Relaxed structures from a DFT study of these cases:
- RuO4 adsorbed on a full inhibitor layer of octylphosphonic acid (bound by OctPO3H2 + OH* → PC8H18O3* + H2O; 4.1 per nm²) on amorphous SiO2 with 4.1 OH per nm²
- RuO4 adsorbed on a full inhibitor layer of octylphosphonic acid (bound by OctPO3H2 + OH* → PC8H18O3* + H2O; 4.1 per nm²), less one molecule per cell, on amorphous SiO2 with 4.1 OH per nm²
- the reaction [C8H17O3P]H* + RuO4 → [C8H17O3P]ORuO2(OH)* at a full inhibitor layer of octylphosphonic acid (bound by OctPO3H2 + OH* → PC8H18O3* + H2O; 4.1 per nm²), less one molecule per cell, on amorphous SiO2 with 4.1 OH per nm²
- the reaction O-H* + RuO4 → O-RuO3(OH)* at a full inhibitor layer of octylphosphonic acid (bound by OctPO3H2 + OH* → PC8H18O3* + H2O; 4.1 per nm²), less one molecule per cell, on amorphous SiO2 with 4.1 OH per nm²

They can include metastable forms and reference structures, such as a clean host or a free molecule. Learned potentials proposed many of the starting structures, and made any amorphous part.

A slab (C48H114O72P6Si29), relaxed in r2SCAN+rVV10 with the first 34 atoms held:
269
Lattice="12.0481 0 0 -0.1842 12.0409 0 0 0 35" pbc="T T F"
H 6.495 8.504 6
H 1.397 2.37 6.221
H 5.891 4.253 6.189
H 11.44 11.547 6.236
O 0.269 11.591 6.618
O 0.771 2.226 6.933
O 8.161 3.645 7.092
H 10.633 4.226 7.212
Si 6.606 3.958 7.436
Si 6.571 8.685 7.449
Si 0.771 0.764 7.654
O 7.192 10.182 7.743
H 2.94 4.14 7.884
Si 9.444 3.98 8.027
O 5.941 2.668 8.147
O 7.549 7.546 8.092
O 5.076 8.57 8.086
O 2.237 0.405 8.21
O 6.488 5.182 8.481
O 9.145 0.083 8.704
O 11.695 0.874 8.784
O 9.067 5.368 8.81
O 3.884 10.753 8.875
O 9.703 2.679 8.951
Si 7.654 6.183 8.968
Si 7.948 10.878 9.001
Si 3.326 0.06 9.346
Si 10.2 1.178 9.301
Si 4.285 9.267 9.312
O 8.806 9.659 9.647
O 2.968 8.441 9.835
O 6.863 11.426 10.101
O 5.329 9.28 10.562
O 2.308 11.819 10.685
Si 2.986 4.296 9.332
O 2.921 5.887 9.492
O 4.466 1.175 9.667
Si 5.355 2.534 9.679
O 4.373 3.77 9.973
O 1.795 3.552 10.146
O 7.353 6.424 10.549
Si 2.825 7.031 10.599
O 10.29 1.074 10.905
O 6.476 2.661 10.879
Si 9.22 9.476 11.204
O 1.4 6.851 11.356
O 10.726 9.977 11.43
O 11.714 3.237 11.531
O 4.144 7.014 11.558
O 9.009 3.18 11.728
Si 1.282 3.309 11.667
O 9.004 7.981 11.74
Si 7.114 11.471 11.691
Si 10.415 2.362 11.891
Si 4.958 8.389 11.903
Si 7.67 7.082 11.996
Si 2.005 0.301 12.129
O 7.825 0.878 12.14
Si 7.581 2.476 12.062
O 8.257 10.425 12.08
O 1.964 1.93 12.234
O 0.311 11.844 12.317
O 6.405 8.003 12.498
O 1.637 4.589 12.615
O 5.828 11.116 12.609
Si 11.456 10.585 12.731
Si 1.125 6.127 12.795
O 3.913 9.203 12.845
O 7.947 6.079 13.218
O 0.313 9.364 13.267
O 2.721 11.595 13.264
O 10.629 1.839 13.391
O 11.637 6.145 13.356
O 7.304 2.847 13.647
O 1.879 7.155 13.821
O 10.392 11.204 13.803
Si 3.307 10.23 13.937
Si 5.876 11.224 14.232
Si 10.325 0.647 14.421
Si 1.097 8.485 14.381
O 6.186 0.726 14.565
O 3.995 4.936 14.572
O 7.168 10.338 14.722
Si 7.419 1.721 14.825
Si 7.924 6.421 14.848
Si 11.076 6.634 14.825
O 9.545 7.029 14.801
O 8.795 0.865 14.9
H 3.101 4.695 14.937
O 6.265 5.807 14.907
O 2.251 9.483 14.917
O 4.541 10.647 14.893
O -0.051 7.892 15.357
O 7.331 7.927 15.394
H 2.074 0.481 15.506
H 9.878 9.478 15.523
O 1.609 4.399 15.64
O 11.346 0.877 15.653
P 4.993 5.427 15.668
O 11.334 5.452 15.938
H 4.463 7.752 15.853
P 7.555 9.36 15.869
O 8.342 5.422 16.119
O 7.15 2.264 16.341
C 9.21 9.724 16.345
C 1.828 0.716 16.546
C 4.311 6.875 16.49
H 9.245 10.811 16.473
H 1.882 1.805 16.639
P 0.501 4.662 16.586
H 3.23 6.72 16.564
O 5.212 4.364 16.727
P 0.146 0.16 16.79
O 11.867 10.74 16.816
O 6.592 9.575 17.048
H 3.808 0.138 17.141
O 11.834 3.4 17.149
H 10.735 3.457 17.137
O 9.424 3.461 17.218
H 6.431 10.578 17.249
O 6.26 12.008 17.244
C 2.787 -0.001 17.504
H 5.114 2.929 17.461
H 6.413 4.467 17.528
P 8.621 4.708 17.457
H 2.402 10.964 17.466
P 6.645 1.404 17.581
H 10.682 8.799 17.57
H 1.484 6.533 17.732
H 6.029 7.159 17.749
H 9.083 8.079 17.747
C 9.619 9.026 17.65
C 4.942 7.074 17.868
H 4.363 9.147 17.924
H 11.715 1.81 18.033
O 5.307 2.104 17.989
C 1.05 5.576 18.036
O 11.629 0.839 18.113
O 7.247 4.48 18.145
H 2.957 4.576 18.266
H 10.284 6.264 18.255
H 4.778 6.175 18.467
H 8.777 1.215 18.592
H 0.175 5.805 18.65
C 4.451 8.308 18.62
C 9.448 5.717 18.691
H 9.802 10.878 18.705
C 2.037 4.723 18.842
C 2.712 0.49 18.946
C 7.795 1.551 18.936
C 9.354 9.893 18.877
H 2.979 1.553 18.976
H 1.604 3.726 18.984
H 3.441 8.134 19.016
H 8.274 10.048 18.976
H 8.725 6.448 19.063
H 7.876 2.602 19.198
H 1.69 0.407 19.332
H 6.419 8.731 19.324
H 10.67 4.109 19.443
H 4.452 11.683 19.36
H -0.132 8.783 19.573
C 5.409 8.685 19.746
C 9.908 4.795 19.828
C 3.471 11.747 19.846
H 3.11 10.713 19.926
H 7.186 11.714 19.915
C 7.29 0.742 20.133
H 9.071 4.165 20.149
H 2.884 6.259 20.11
H 5.184 9.692 20.103
H 11.741 10.443 20.087
C 2.367 5.298 20.215
C 9.906 9.323 20.182
H 6.229 0.951 20.286
H 9.596 8.277 20.296
C 11.424 9.418 20.32
H 4.164 4.15 20.518
H 5.508 6.699 20.611
H 11.247 6.221 20.734
H 9.803 0.004 20.773
H 1.434 5.51 20.755
H 10.021 1.735 20.878
C 5.429 7.743 20.942
C 3.215 4.338 21.04
C 10.46 5.522 21.043
H 9.447 9.856 21.024
H 4.267 1.3 21.15
H 2.706 3.366 21.089
H 1.858 8.521 21.105
C 3.823 0.3 21.239
H 7.531 7.937 21.32
C 9.547 0.881 21.377
C 8.032 1.061 21.425
H 9.674 6.132 21.505
H 4.48 7.824 21.489
H 11.807 3.939 21.579
H 5.423 11.203 21.617
H 2.839 0.455 21.699
H 7.798 2.087 21.738
C 11.907 9.035 21.714
H 1.686 10.16 21.696
C 6.591 8.059 21.874
C 1.371 9.126 21.881
H 11.575 8.019 21.956
C 11.019 4.534 22.06
H 7.631 0.409 22.209
H 6.55 9.118 22.159
C 4.505 11.476 22.15
H 11.825 11.937 22.156
H 10.233 3.819 22.337
H 3.99 10.527 22.348
H 4.028 5.78 22.422
H 0.008 1.607 22.532
C 3.499 4.821 22.456
H 11.424 9.687 22.456
H 5.245 3.597 22.733
C 10.114 0.71 22.779
H 6.671 6.145 22.847
C 11.631 0.65 22.858
H 2.549 5.017 22.97
H 0.318 5.89 23.039
C 6.642 7.205 23.132
H 9.514 11.829 23.209
H 5.616 1.022 23.254
H 3.763 2.866 23.307
C 4.309 3.817 23.264
C 11.579 5.179 23.318
C 1.847 8.675 23.255
H 9.749 1.523 23.422
H 1.603 7.625 23.43
H 2.929 8.783 23.368
C 5.076 0.093 23.467
H 8.775 7.424 23.463
H 5.713 7.341 23.698
H 1.837 11.604 23.729
H 0.874 3.568 23.793
H 10.797 5.769 23.812
H 6.668 10.942 23.838
H 4.175 0.389 24.011
C 7.837 7.539 24.015
H 1.371 9.259 24.047
H 2.001 1.285 24.1
C 0.068 0.327 24.266
C 0.095 4.157 24.296
C 5.744 11.231 24.348
C 1.582 0.316 24.387
H 7.788 8.574 24.36
H 11.355 3.443 24.566
H 5.203 5.209 24.635
H 5.21 10.31 24.598
H 11.529 11.394 24.567
C 4.629 4.278 24.68
H 7.886 6.895 24.895
H 11.696 1.058 24.966
H 6.341 2.976 24.983
H 3.696 4.523 25.199
H 1.47 5.477 25.285
H 6.022 11.722 25.283
H 1.91 0.1 25.406
C 5.4 3.235 25.479
H 4.821 2.314 25.58
C 0.677 4.771 25.561
H 1.993 3.111 26.029
H 11.954 5.364 26.064
H 5.638 3.591 26.483
C 1.227 3.721 26.516
H 0.436 3.045 26.85
H 1.676 4.173 27.402

A slab (C48H114O76P6RuSi29), relaxed in r2SCAN+rVV10 with the first 34 atoms held:
274
Lattice="12.0481 0 0 -0.1842 12.0409 0 0 0 35" pbc="T T F"
H 6.495 8.504 6
H 1.397 2.37 6.221
H 5.891 4.253 6.189
H 11.44 11.547 6.236
O 0.269 11.591 6.618
O 0.771 2.226 6.933
O 8.161 3.645 7.092
H 10.633 4.226 7.212
Si 6.606 3.958 7.436
Si 6.571 8.685 7.449
Si 0.771 0.764 7.654
O 7.192 10.182 7.743
H 2.94 4.14 7.884
Si 9.444 3.98 8.027
O 5.941 2.668 8.148
O 7.549 7.546 8.092
O 5.076 8.57 8.086
O 2.237 0.405 8.21
O 6.488 5.182 8.481
O 9.145 0.083 8.704
O 11.695 0.874 8.784
O 9.067 5.368 8.81
O 3.884 10.753 8.875
O 9.703 2.679 8.951
Si 7.654 6.183 8.968
Si 7.948 10.878 9.001
Si 3.326 0.06 9.346
Si 10.2 1.178 9.301
Si 4.285 9.267 9.312
O 8.806 9.659 9.647
O 2.968 8.441 9.835
O 6.863 11.426 10.101
O 5.329 9.28 10.562
O 2.308 11.819 10.685
Si 2.993 4.296 9.331
O 2.943 5.888 9.481
O 4.468 1.172 9.665
Si 5.358 2.53 9.682
O 4.376 3.766 9.975
O 1.796 3.562 10.144
O 7.346 6.424 10.548
Si 2.829 7.027 10.59
O 10.288 1.077 10.905
O 6.473 2.648 10.89
Si 9.213 9.473 11.206
O 1.399 6.842 11.33
O 10.715 9.977 11.44
O 11.707 3.244 11.516
O 4.14 7.015 11.562
O 9.001 3.182 11.728
Si 1.276 3.311 11.662
O 8.997 7.977 11.742
Si 7.11 11.471 11.691
Si 10.411 2.369 11.886
Si 4.953 8.391 11.903
Si 7.663 7.081 11.995
Si 1.995 0.3 12.126
O 7.834 0.87 12.149
Si 7.581 2.466 12.074
O 8.242 10.415 12.08
O 1.953 1.929 12.224
O 0.301 11.84 12.309
O 6.397 7.998 12.504
O 1.631 4.588 12.614
O 5.815 11.129 12.6
Si 11.444 10.589 12.74
Si 1.116 6.128 12.771
O 3.911 9.206 12.847
O 7.935 6.069 13.214
O 11.626 6.165 13.31
O 0.294 9.365 13.281
O 2.706 11.594 13.265
O 10.628 1.853 13.385
O 7.31 2.828 13.664
O 1.875 7.153 13.798
O 10.385 11.219 13.811
Si 3.295 10.233 13.936
Si 5.878 11.201 14.224
Si 10.362 0.669 14.434
Si 1.086 8.474 14.379
O 6.241 0.688 14.594
O 4.01 4.741 14.703
O 7.147 10.259 14.673
Si 7.953 6.379 14.842
Si 11.097 6.587 14.812
O 9.561 6.99 14.819
Si 7.445 1.715 14.854
O 6.251 5.778 14.923
O 2.243 9.474 14.912
O 4.529 10.657 14.889
O 8.842 0.896 14.957
H 3.083 4.568 15.081
O -0.046 7.857 15.358
O 7.353 7.866 15.439
O 11.452 0.903 15.603
H 4.467 7.772 15.591
H 9.882 9.406 15.597
O 1.68 4.33 15.731
P 4.97 5.467 15.676
H 2.218 0.269 15.847
O 11.388 5.359 15.845
P 7.54 9.326 15.856
O 8.37 5.249 15.995
H 3.11 6.822 16.156
C 4.186 6.967 16.277
O 7.13 2.276 16.361
C 9.177 9.74 16.355
H 9.212 10.832 16.373
P 0.537 4.638 16.638
H 1.896 1.793 16.668
C 1.823 0.705 16.77
P 0.109 0.208 16.855
O 5.216 4.539 16.896
O 11.783 10.793 16.9
O 6.54 9.555 17.001
H 6.395 10.552 17.22
O 9.417 3.429 17.306
H 10.473 3.497 17.265
O 11.877 3.468 17.306
H 4.046 9.376 17.282
O 6.269 12.01 17.278
H 6.178 4.603 17.438
P 8.61 4.734 17.438
H 5.069 2.941 17.525
H 1.648 6.577 17.536
P 6.613 1.413 17.6
H 3.651 0.101 17.721
C 4.548 7.338 17.717
C 9.498 9.183 17.748
H 5.638 7.375 17.812
H 10.568 8.978 17.78
C 1.023 5.783 17.95
H 8.968 8.242 17.898
C 2.596 0.186 17.995
H 11.655 1.924 17.979
O 5.233 2.069 17.954
H 10.304 6.379 17.954
O 11.5 0.953 18.087
O 7.277 4.545 18.134
C 3.978 8.697 18.134
H 2.072 11.213 18.238
H 0.122 6.278 18.32
H 4.205 6.546 18.388
H 2.907 8.605 18.357
C 9.518 5.854 18.493
H 8.713 1.345 18.693
H 9.599 11.112 18.671
H 2.729 4.77 18.831
H 8.787 6.594 18.823
C 9.097 10.154 18.849
H 8.023 10.337 18.772
C 7.699 1.613 19.002
H 2.862 2.084 18.951
C 1.717 5.074 19.118
C 2.485 1.091 19.219
H 5.786 9.103 19.216
H 7.703 2.665 19.281
C 4.718 9.318 19.321
H 4.628 10.407 19.267
H 1.178 4.149 19.351
H 1.438 1.219 19.512
H 11.025 4.66 19.492
C 10.041 5.079 19.717
H 9.395 4.218 19.912
O 5.007 4.691 19.903
H 7.171 11.729 19.907
H 4.25 0.196 20.036
O 6.827 6.784 20.111
H 11.46 8.963 20.059
C 7.2 0.739 20.157
H 2.363 6.844 20.174
H 6.12 0.87 20.267
C 9.419 9.673 20.258
H 11.317 10.691 20.287
C 3.285 0.561 20.402
C 1.754 5.953 20.363
H 9.038 8.654 20.403
H 0.74 6.324 20.556
C 10.902 9.728 20.615
C 4.28 8.878 20.71
H 4.227 7.783 20.772
H 2.596 11.727 20.835
Ru 6.184 5.418 20.863
H 10.762 6.77 20.865
H 3.264 9.239 20.912
H 9.819 0.302 20.971
H 9.707 2.047 20.966
H 4.057 2.457 21.014
C 10.091 5.911 20.99
H 8.869 10.293 20.976
H 9.1 6.34 21.178
O 7.399 4.317 21.253
C 7.856 1.056 21.498
C 9.377 1.15 21.505
C 3.541 1.605 21.479
H 3.292 4.921 21.47
C 2.251 5.237 21.611
H 6.216 8.915 21.641
H 5.409 10.469 21.601
H 1.686 4.305 21.745
C 5.238 9.398 21.775
H 2.587 1.999 21.853
H 7.447 1.993 21.892
H 1.054 8.702 21.987
H 11.551 4.745 22.056
C 11.134 9.552 22.109
H 7.554 0.274 22.207
H 9.906 4.161 22.213
C 10.513 5.075 22.189
H 1.042 10.445 22.172
H 5.268 0.589 22.262
O 5.442 5.908 22.294
H 10.648 8.628 22.445
H 11.887 0.496 22.474
C 0.553 9.523 22.513
C 4.375 1.093 22.646
H 11.759 2.237 22.648
H 10.625 10.365 22.645
H 2.673 7.031 22.722
C 9.898 1.183 22.935
C 2.143 6.083 22.872
H 5.374 2.949 23.049
H 1.091 6.348 23.04
C 11.41 1.285 23.07
H 3.816 0.324 23.195
C 4.762 9.2 23.205
H 3.804 9.718 23.333
H 9.558 0.274 23.45
H 4.565 8.136 23.379
H 9.428 2.018 23.472
C 10.372 5.796 23.521
H 10.952 6.726 23.501
C 4.805 2.194 23.607
H 9.325 6.095 23.662
H 3.754 5.15 23.938
H 3.919 2.71 23.987
C 0.739 9.365 24.016
H 1.794 0.387 24.125
C 2.696 5.384 24.105
H 6.715 9.178 24.144
H 5.967 10.774 24.078
H 2.19 4.418 24.231
C 5.765 9.711 24.23
H 1.732 2.141 24.262
H 1.794 9.329 24.296
H 6.563 1.216 24.417
H 0.275 8.442 24.373
C 11.865 1.17 24.52
H 11.872 4.651 24.548
H 0.276 10.194 24.556
C 1.328 1.211 24.67
H 10.248 4.015 24.717
C 10.825 4.948 24.7
C 5.641 1.683 24.771
H 11.475 0.235 24.94
H 11.41 1.976 25.106
H 5.091 0.934 25.347
H 3.026 7.17 25.254
H 5.403 9.584 25.252
C 2.558 6.189 25.39
H 5.917 2.49 25.453
H 1.497 6.384 25.583
H 1.639 1.142 25.715
C 10.69 5.648 26.045
H 11.228 6.603 26.009
H 9.638 5.9 26.217
H 4.254 5.335 26.432
C 3.181 5.479 26.584
H 2.737 4.491 26.727
H 0.226 4.567 27.051
C 11.217 4.803 27.196
H 10.675 3.857 27.266
H 3.046 6.043 27.509
H 11.119 5.316 28.154

A slab (C40H97O74P5RuSi29), relaxed in r2SCAN+rVV10 with the first 34 atoms held:
246
Lattice="12.0481 0 0 -0.1842 12.0409 0 0 0 32.5" pbc="T T F"
H 6.495 8.504 6
H 1.397 2.37 6.221
H 5.891 4.253 6.189
H 11.44 11.547 6.236
O 0.269 11.591 6.618
O 0.771 2.226 6.933
O 8.161 3.645 7.092
H 10.633 4.226 7.212
Si 6.606 3.958 7.436
Si 6.571 8.685 7.449
Si 0.771 0.764 7.654
O 7.192 10.182 7.744
H 2.94 4.14 7.884
Si 9.444 3.98 8.027
O 5.941 2.668 8.148
O 7.549 7.546 8.092
O 5.076 8.57 8.086
O 2.237 0.405 8.21
O 6.488 5.182 8.481
O 9.145 0.083 8.704
O 11.695 0.874 8.784
O 9.067 5.368 8.81
O 3.884 10.753 8.875
O 9.703 2.679 8.951
Si 7.654 6.183 8.968
Si 7.948 10.878 9.001
Si 3.326 0.06 9.347
Si 10.2 1.178 9.301
Si 4.285 9.267 9.312
O 8.806 9.659 9.647
O 2.968 8.441 9.835
O 6.863 11.426 10.101
O 5.329 9.28 10.562
O 2.308 11.819 10.685
Si 3.004 4.29 9.323
O 2.983 5.884 9.463
O 4.473 1.166 9.665
Si 5.363 2.523 9.684
O 4.377 3.754 9.982
O 1.791 3.559 10.113
O 7.348 6.428 10.548
Si 2.832 7.021 10.568
O 10.281 1.08 10.91
O 6.477 2.641 10.89
O 1.368 6.825 11.242
Si 9.22 9.468 11.197
O 10.723 9.985 11.389
O 11.697 3.248 11.483
Si 1.265 3.306 11.626
O 4.122 7.018 11.569
O 9.007 7.974 11.739
Si 7.108 11.451 11.702
O 8.991 3.165 11.774
Si 10.414 2.368 11.899
Si 4.949 8.392 11.905
Si 7.666 7.084 11.996
Si 2.003 0.308 12.124
Si 7.563 2.451 12.094
O 8.249 10.399 12.081
O 7.816 0.855 12.158
O 1.951 1.938 12.206
O 0.315 11.838 12.289
O 6.394 7.995 12.503
O 1.623 4.595 12.562
Si 1.082 6.124 12.683
Si 11.422 10.613 12.696
O 5.852 11.071 12.656
O 3.903 9.21 12.842
O 7.955 6.086 13.217
O 11.596 6.157 13.237
O 0.211 9.365 13.285
O 2.719 11.608 13.261
O 10.695 1.886 13.404
O 7.248 2.808 13.675
O 1.842 7.164 13.688
O 10.339 11.265 13.713
Si 3.288 10.242 13.93
Si 1.062 8.457 14.313
Si 5.893 11.141 14.284
Si 10.384 0.682 14.433
O 4.2 4.536 14.466
O 6.274 0.626 14.651
H 3.279 4.31 14.742
Si 11.09 6.546 14.752
O 9.566 6.954 14.837
O 7.103 10.162 14.803
O 8.855 0.953 14.926
Si 7.433 1.714 14.881
O 6.239 5.879 14.885
Si 7.94 6.355 14.858
O 2.201 9.467 14.863
O 4.511 10.628 14.91
H 3.769 7.288 14.991
H 9.88 9.421 15.234
O -0.026 7.791 15.323
O 1.632 4.137 15.474
P 4.966 5.37 15.558
O 7.448 7.827 15.644
O 11.411 0.632 15.665
O 11.384 5.269 15.735
O 8.344 5.127 15.921
C 3.903 6.755 15.933
H 9.235 10.909 15.905
P 7.677 9.303 15.975
H 11.638 1.476 16.103
C 9.363 9.842 16.096
H 2.929 6.304 16.151
O 7.134 2.238 16.414
P 0.482 4.373 16.368
H 4.86 8.553 16.609
O 11.738 3.075 16.763
O 5.214 4.526 16.795
H 4.756 2.896 16.97
H 10.787 3.307 17.13
C 4.336 7.707 17.051
H 2.323 8.456 17.149
H 11.17 10.149 17.1
O 4.764 1.916 17.161
O 6.896 9.614 17.264
P 8.643 4.904 17.442
C 10.198 9.723 17.369
H 6.616 10.604 17.382
O 6.183 12.003 17.375
P 6.225 1.439 17.469
O 9.473 3.679 17.644
H 6.428 4.741 17.582
H 10.342 6.545 17.558
H 10.388 8.684 17.632
H 0.979 6.253 17.74
H 5.05 7.226 17.728
H 3.058 4.974 17.827
C 3.138 8.232 17.844
C 0.923 5.173 17.915
H 3.733 10.293 17.98
H 8.783 7.192 18.079
O 7.266 4.897 18.168
C 9.454 6.332 18.157
H 9.174 11.425 18.203
H 0.11 11.728 18.296
H 2.27 3.563 18.462
C 2.247 4.657 18.482
H 2.775 7.441 18.508
H 0.098 5.001 18.614
C 9.629 10.492 18.56
C 3.436 9.483 18.659
H 8.76 1.803 18.828
H 11.235 0.83 19.027
H 8.819 9.917 19.02
H 2.238 1.199 19.102
C 6.632 2.025 19.099
H 6.505 3.108 19.104
H 2.512 9.817 19.148
H 5.476 9.078 19.239
C 11.632 11.962 19.229
H 11.616 7.312 19.328
H 4.543 5.775 19.478
C 8.022 1.656 19.62
C 9.869 6.098 19.615
C 10.685 10.83 19.61
H 5.841 1.608 19.734
H 10.341 5.113 19.708
C 4.518 9.303 19.718
H 11.281 9.938 19.833
H 8.046 0.598 19.902
H 1.075 2.265 19.869
C 2.535 5.151 19.9
H 4.728 11.425 19.93
C 1.698 1.377 20.04
H 4.426 4.128 20.041
H 2.155 6.172 20.028
C 10.829 7.183 20.082
H 10.293 8.135 20.122
C 4.027 5.137 20.206
C 0.784 0.195 20.329
H 8.981 6.073 20.256
H 10.511 2.586 20.432
H 4.278 8.437 20.35
H 8.253 3.584 20.522
H 10.183 11.102 20.548
H 1.211 11.337 20.49
H 1.992 4.538 20.631
C 4.66 10.546 20.584
C 8.402 2.535 20.806
H 3.339 2.492 20.942
H 1.142 8.146 20.95
H 6.777 10.467 20.908
H 6.411 6.083 21.104
C 2.687 1.645 21.166
H 3.746 10.677 21.177
H 0.255 0.373 21.275
H 3.323 0.776 21.341
C 9.838 2.348 21.267
H -0.044 5.939 21.382
C 11.494 6.91 21.422
H 10.018 1.295 21.517
C 5.864 10.528 21.516
H 7.718 2.345 21.644
C 4.373 5.602 21.612
H 6.075 0.631 21.826
H 3.998 6.624 21.757
C 0.453 7.993 21.794
O 8.631 8.658 21.821
H 6.211 4.52 21.872
C 5.867 5.562 21.904
H -0.072 8.948 21.919
H 0.231 3.418 22.02
H 2.167 1.865 22.102
H 5.838 9.615 22.124
H 9.94 4.266 22.229
H 10.736 6.82 22.212
H 3.845 4.981 22.347
C 5.914 11.754 22.418
C 10.187 3.223 22.463
H 3.045 8.746 22.49
H 8.363 6.272 22.841
H 1.315 10.529 22.79
C 11.648 3.138 22.874
H 1.722 6.684 22.916
C 1.264 7.672 23.042
O 9.472 10.977 23.033
H 6.815 11.788 23.035
H 11.903 2.096 23.107
H 5.053 11.776 23.091
C 6.234 6.177 23.249
H 6.029 7.255 23.219
H 9.551 2.946 23.313
C 2.358 8.695 23.345
Ru 8.944 9.399 23.301
H 2.047 4.243 23.591
C 7.686 5.929 23.63
C 1.825 10.091 23.65
H 7.876 4.862 23.766
H 11.722 5.058 23.831
H 0.59 7.592 23.904
H 2.634 10.771 23.928
H 5.579 5.768 24.027
C -0.054 4.023 24.064
O 10.133 8.537 24.125
H 2.953 8.34 24.192
O 7.534 9.427 24.219
C 1.42 3.952 24.438
H 1.113 10.063 24.48
H 7.962 6.435 24.558
H 1.705 2.936 24.722
H 11.378 3.732 24.922
H 1.66 4.614 25.272
